Relaxed structures from a DFT study of Si on Hf's site next to interstitial H in HfSiO4 (I41/amd)

They can include metastable forms, forms that only their symmetry keeps from distorting, and reference structures, such as a clean host or a free molecule. Many lattices were held, and may come from another functional. Learned potentials proposed many of the starting structures, and made any amorphous part.

A supercell with the defect (1 H, 15 Hf, 64 O and 17 Si atoms, charge -1), relaxed in r2SCAN:
97
Lattice="-6.5812 -6.5812 -5.9708 -6.5812 6.5812 5.9708 -6.5812 6.5812 -5.9708" pbc="T T T"
O -13.232 0.438 -10.756
Si -13.196 1.668 -9.696
O -14.411 1.711 -8.628
O -11.963 1.703 -8.642
Hf -9.871 1.641 -8.207
O -9.899 -2.892 -7.783
O -9.866 -0.454 -7.794
O -16.437 3.712 -7.799
O -9.863 3.721 -7.792
O -13.177 3.766 -7.113
Si -9.871 -1.663 -6.712
Hf -13.161 1.667 -6.714
Si -16.437 4.932 -6.725
Si -9.866 4.933 -6.717
O -8.646 1.641 -6.28
O -11.074 1.655 -6.33
O -8.647 -1.662 -5.644
O -11.065 -1.627 -5.624
O -17.65 4.928 -5.645
O -11.078 4.941 -5.636
O -8.651 4.933 -5.646
O -15.219 4.957 -5.647
Hf -6.578 -1.648 -5.24
Si -9.881 1.641 -5.221
Hf -13.149 4.946 -5.166
Hf -6.576 4.943 -5.223
O -6.655 -3.703 -4.803
O -13.136 0.421 -4.835
O -6.523 0.426 -4.841
O -13.135 2.855 -4.793
O -6.506 2.866 -4.807
O -13.093 6.925 -4.697
O -9.926 0.41 -4.178
O -9.916 2.874 -4.176
O -9.872 6.995 -4.15
O -16.499 7.013 -4.118
Si -6.642 1.637 -3.767
Hf -9.895 -1.624 -3.734
Si -13.106 1.613 -3.745
Hf -9.86 4.906 -3.726
Hf -16.464 4.956 -3.735
Si -13.168 8.216 -3.743
O -5.347 -1.679 -3.342
O -7.786 -1.593 -3.298
O -14.389 4.888 -3.299
O -11.941 4.882 -3.293
O -7.786 4.927 -3.332
O -5.363 4.989 -3.347
O -7.916 1.596 -2.846
O -14.354 1.625 -2.685
O -5.412 1.541 -2.625
O -11.938 1.627 -2.627
O -14.386 8.171 -2.636
O -11.955 8.194 -2.624
Si -6.547 -1.666 -2.267
Hf -3.191 1.639 -2.297
Hf -9.828 1.638 -2.189
Si -13.165 4.914 -2.233
Si -6.569 5.002 -2.24
Hf -9.893 8.224 -2.237
O -9.89 -0.451 -1.838
O -3.307 -0.429 -1.83
O -9.881 3.733 -1.837
O -9.856 6.155 -1.82
O -6.384 -0.416 -1.197
O -13.186 3.706 -1.155
O -13.161 6.13 -1.164
O -6.612 6.281 -1.25
O -13.165 10.3 -1.17
O -6.485 3.872 -1.132
Si -5.996 1.199 -1.046
Si -9.863 4.933 -0.751
Hf -13.159 8.22 -0.773
Hf -13.178 1.636 -0.737
H -7.053 1.945 -0.529
O -4.498 1.489 -0.385
O -8.853 1.608 -0.379
O -2.113 1.65 -0.356
O -11.08 8.225 -0.34
O -8.655 8.249 -0.321
O -11.237 1.658 -0.228
O -11.086 4.923 0.316
O -8.665 4.949 0.34
Si -3.299 1.613 0.748
Hf -6.568 4.856 0.704
Si -9.874 8.228 0.736
Si -9.949 1.641 0.755
O -6.575 2.983 1.397
O -9.88 2.853 1.846
O -3.358 2.85 1.781
O -9.878 7.019 1.82
O -9.891 9.434 1.83
Hf -9.841 4.914 2.227
O -7.82 5.006 2.692
O -5.348 4.99 2.687
Si -6.581 4.944 3.728
O -6.591 6.143 4.835

A supercell with the defect (1 H, 15 Hf, 64 O and 17 Si atoms, charge -1), relaxed in HSE06:
97
Lattice="-6.5812 -6.5812 -5.9708 -6.5812 6.5812 5.9708 -6.5812 6.5812 -5.9708" pbc="T T T"
O -13.231 0.44 -10.757
Si -13.195 1.667 -9.696
O -14.409 1.71 -8.627
O -11.965 1.702 -8.64
Hf -9.871 1.641 -8.206
O -9.897 -2.89 -7.786
O -9.868 -0.457 -7.796
O -16.437 3.714 -7.8
O -9.864 3.724 -7.793
O -13.176 3.769 -7.111
Si -9.87 -1.664 -6.713
Hf -13.161 1.666 -6.713
Si -16.436 4.932 -6.724
Si -9.866 4.933 -6.717
O -8.65 1.641 -6.284
O -11.072 1.657 -6.332
O -8.649 -1.663 -5.643
O -11.062 -1.629 -5.623
O -17.647 4.928 -5.642
O -11.076 4.943 -5.634
O -8.654 4.933 -5.644
O -15.221 4.955 -5.644
Hf -6.577 -1.649 -5.241
Si -9.88 1.641 -5.222
Hf -13.148 4.948 -5.163
Hf -6.577 4.943 -5.222
O -6.652 -3.706 -4.804
O -13.137 0.424 -4.836
O -6.527 0.427 -4.844
O -13.136 2.854 -4.794
O -6.514 2.862 -4.809
O -13.094 6.927 -4.696
O -9.926 0.411 -4.179
O -9.913 2.872 -4.176
O -16.497 7.015 -4.116
O -9.873 6.997 -4.149
Si -6.646 1.635 -3.768
Hf -9.896 -1.623 -3.734
Si -13.107 1.614 -3.745
Hf -9.859 4.905 -3.726
Hf -16.465 4.957 -3.735
Si -13.167 8.216 -3.74
O -5.349 -1.677 -3.345
O -7.782 -1.596 -3.301
O -14.386 4.89 -3.301
O -11.943 4.884 -3.295
O -7.783 4.93 -3.334
O -5.366 4.988 -3.349
O -7.917 1.592 -2.847
O -14.352 1.626 -2.682
O -5.417 1.54 -2.626
O -11.941 1.627 -2.626
O -14.383 8.174 -2.633
O -11.957 8.193 -2.619
Si -6.545 -1.667 -2.268
Hf -3.186 1.638 -2.299
Hf -9.825 1.637 -2.189
Si -13.165 4.914 -2.233
Si -6.569 5.008 -2.241
Hf -9.893 8.224 -2.236
O -9.887 -0.453 -1.839
O -3.304 -0.432 -1.832
O -9.88 3.736 -1.84
O -9.855 6.153 -1.822
O -6.609 6.286 -1.252
O -6.382 -0.417 -1.199
O -13.184 3.708 -1.153
O -13.161 6.127 -1.162
O -13.163 10.303 -1.166
Si -5.996 1.196 -1.05
O -6.487 3.884 -1.129
Si -9.862 4.933 -0.751
Hf -13.159 8.22 -0.774
Hf -13.176 1.635 -0.735
H -7.057 1.945 -0.532
O -4.496 1.486 -0.39
O -8.863 1.614 -0.381
O -2.117 1.65 -0.357
O -11.078 8.225 -0.34
O -8.659 8.249 -0.324
O -11.24 1.654 -0.225
O -11.082 4.923 0.318
O -8.667 4.945 0.342
Si -3.3 1.612 0.747
Hf -6.566 4.85 0.705
Si -9.874 8.229 0.736
Si -9.954 1.641 0.757
O -6.571 2.983 1.399
O -9.883 2.85 1.85
O -3.36 2.847 1.782
O -9.875 7.022 1.823
O -9.889 9.431 1.833
Hf -9.839 4.913 2.227
O -7.818 5.002 2.693
O -5.349 4.99 2.688
Si -6.581 4.943 3.73
O -6.593 6.141 4.838

A supercell with the defect (1 H, 15 Hf, 64 O and 17 Si atoms, charge -1), relaxed in PBEsol:
97
Lattice="-6.5812 -6.5812 -5.9708 -6.5812 6.5812 5.9708 -6.5812 6.5812 -5.9708" pbc="T T T"
O -13.229 0.432 -10.768
Si -13.191 1.662 -9.697
O -14.408 1.703 -8.618
O -11.958 1.694 -8.631
Hf -9.869 1.641 -8.208
O -9.897 -2.89 -7.797
O -9.865 -0.448 -7.804
O -16.435 3.711 -7.809
O -9.859 3.72 -7.802
O -13.177 3.76 -7.106
Si -9.869 -1.661 -6.714
Hf -13.162 1.664 -6.715
Si -16.437 4.933 -6.725
Si -9.864 4.933 -6.718
O -8.645 1.641 -6.292
O -11.078 1.658 -6.337
O -8.644 -1.662 -5.636
O -11.064 -1.621 -5.615
O -17.653 4.926 -5.636
O -11.078 4.938 -5.626
O -8.648 4.933 -5.634
O -15.217 4.956 -5.637
Hf -6.576 -1.649 -5.241
Si -9.881 1.642 -5.221
Hf -13.146 4.948 -5.173
Hf -6.575 4.941 -5.222
O -6.526 0.422 -4.851
O -6.648 -3.705 -4.813
O -13.14 0.422 -4.846
O -13.14 2.86 -4.805
O -6.513 2.865 -4.819
O -13.084 6.931 -4.718
O -9.926 0.41 -4.166
O -9.912 2.875 -4.163
O -16.497 7.011 -4.113
O -9.872 6.994 -4.141
Si -6.643 1.634 -3.766
Hf -9.891 -1.625 -3.734
Si -13.114 1.617 -3.746
Hf -9.857 4.908 -3.726
Hf -16.462 4.955 -3.736
Si -13.165 8.219 -3.745
O -5.345 -1.678 -3.353
O -5.36 4.986 -3.355
O -7.788 -1.594 -3.31
O -14.389 4.895 -3.312
O -11.936 4.885 -3.304
O -7.785 4.919 -3.335
O -7.914 1.589 -2.824
O -14.362 1.626 -2.675
O -5.407 1.544 -2.623
O -11.941 1.629 -2.621
O -14.386 8.169 -2.631
O -11.951 8.193 -2.618
Si -6.547 -1.665 -2.267
Hf -3.205 1.639 -2.294
Hf -9.838 1.638 -2.193
Si -13.163 4.916 -2.236
Si -6.564 4.987 -2.235
Hf -9.892 8.225 -2.238
O -9.89 -0.446 -1.845
O -3.306 -0.427 -1.839
O -9.883 3.73 -1.848
O -9.852 6.157 -1.831
O -6.387 -0.418 -1.183
O -13.158 6.133 -1.156
O -6.612 6.268 -1.229
O -13.164 10.298 -1.163
O -13.186 3.705 -1.148
O -6.466 3.848 -1.121
Si -6.029 1.224 -1.031
Si -9.861 4.932 -0.752
Hf -13.16 8.22 -0.773
Hf -13.183 1.635 -0.739
H -7.127 1.953 -0.5
O -4.497 1.505 -0.396
O -8.844 1.62 -0.387
O -2.112 1.653 -0.364
O -11.084 8.225 -0.35
O -8.655 8.249 -0.333
O -11.234 1.654 -0.249
O -11.086 4.922 0.325
O -8.659 4.945 0.347
Si -3.3 1.618 0.749
Hf -6.564 4.866 0.705
Si -9.876 8.229 0.735
Si -9.95 1.643 0.753
O -6.575 2.993 1.392
O -3.356 2.855 1.795
O -9.881 7.015 1.827
O -9.894 9.437 1.837
O -9.884 2.855 1.855
Hf -9.841 4.916 2.227
O -7.821 5.011 2.68
O -5.344 4.997 2.675
Si -6.58 4.944 3.726
O -6.593 6.145 4.843

A supercell with the defect (1 H, 15 Hf, 64 O and 17 Si atoms, charge -1), relaxed in RPBE:
97
Lattice="-6.5812 -6.5812 -5.9708 -6.5812 6.5812 5.9708 -6.5812 6.5812 -5.9708" pbc="T T T"
O -13.233 0.43 -10.757
Si -13.193 1.663 -9.696
O -14.413 1.705 -8.626
O -11.956 1.696 -8.641
Hf -9.87 1.641 -8.208
O -9.9 -2.892 -7.787
O -9.862 -0.444 -7.794
O -16.433 3.706 -7.799
O -9.857 3.717 -7.793
O -13.18 3.762 -7.114
Si -9.868 -1.66 -6.714
Hf -13.162 1.662 -6.715
Si -16.438 4.931 -6.725
Si -9.866 4.934 -6.718
O -8.639 1.641 -6.28
O -11.08 1.657 -6.327
O -8.64 -1.664 -5.645
O -11.068 -1.617 -5.626
O -17.659 4.923 -5.648
O -11.084 4.937 -5.637
O -8.645 4.934 -5.645
O -15.215 4.959 -5.647
Hf -6.576 -1.648 -5.239
Si -9.879 1.642 -5.22
Hf -13.149 4.95 -5.173
Hf -6.575 4.942 -5.223
O -6.655 -3.701 -4.803
O -13.136 0.415 -4.838
O -6.52 0.422 -4.837
O -13.138 2.861 -4.796
O -6.51 2.87 -4.809
O -13.094 6.928 -4.714
O -9.919 0.408 -4.174
O -9.908 2.877 -4.171
O -9.872 6.991 -4.154
O -16.502 7.007 -4.121
Si -6.64 1.638 -3.764
Hf -9.891 -1.626 -3.734
Si -13.108 1.614 -3.748
Hf -9.857 4.907 -3.726
Hf -16.462 4.955 -3.737
Si -13.17 8.215 -3.75
O -5.343 -1.68 -3.34
O -7.793 -1.587 -3.299
O -14.393 4.89 -3.301
O -11.932 4.886 -3.293
O -7.789 4.911 -3.325
O -5.357 4.988 -3.347
O -7.901 1.592 -2.814
O -14.362 1.625 -2.687
O -11.934 1.628 -2.629
O -5.402 1.559 -2.627
O -14.391 8.165 -2.642
O -11.95 8.191 -2.632
Si -6.55 -1.657 -2.264
Hf -3.203 1.641 -2.295
Hf -9.829 1.637 -2.185
Si -13.163 4.915 -2.235
Si -6.564 4.977 -2.235
Hf -9.894 8.224 -2.24
O -9.896 -0.445 -1.836
O -3.311 -0.421 -1.828
O -9.88 3.725 -1.835
O -9.853 6.16 -1.822
O -6.4 -0.4 -1.196
O -13.186 3.701 -1.158
O -13.16 6.136 -1.164
O -6.615 6.26 -1.237
O -13.167 10.294 -1.176
O -6.46 3.827 -1.137
Si -6.032 1.236 -1.044
Si -9.862 4.932 -0.752
Hf -13.16 8.22 -0.776
Hf -13.182 1.635 -0.74
H -7.101 1.947 -0.486
O -4.516 1.516 -0.382
O -8.83 1.6 -0.374
O -2.114 1.653 -0.357
O -11.087 8.227 -0.344
O -8.651 8.247 -0.321
O -11.231 1.661 -0.238
O -11.09 4.922 0.316
O -8.655 4.945 0.335
Si -3.307 1.619 0.746
Hf -6.564 4.858 0.698
Si -9.877 8.228 0.734
Si -9.943 1.64 0.752
O -6.581 2.988 1.391
O -9.876 2.858 1.844
O -3.362 2.859 1.783
O -9.887 7.012 1.817
O -9.895 9.441 1.827
Hf -9.841 4.916 2.226
O -7.825 5.017 2.689
O -5.343 4.993 2.683
Si -6.581 4.944 3.725
O -6.59 6.148 4.833
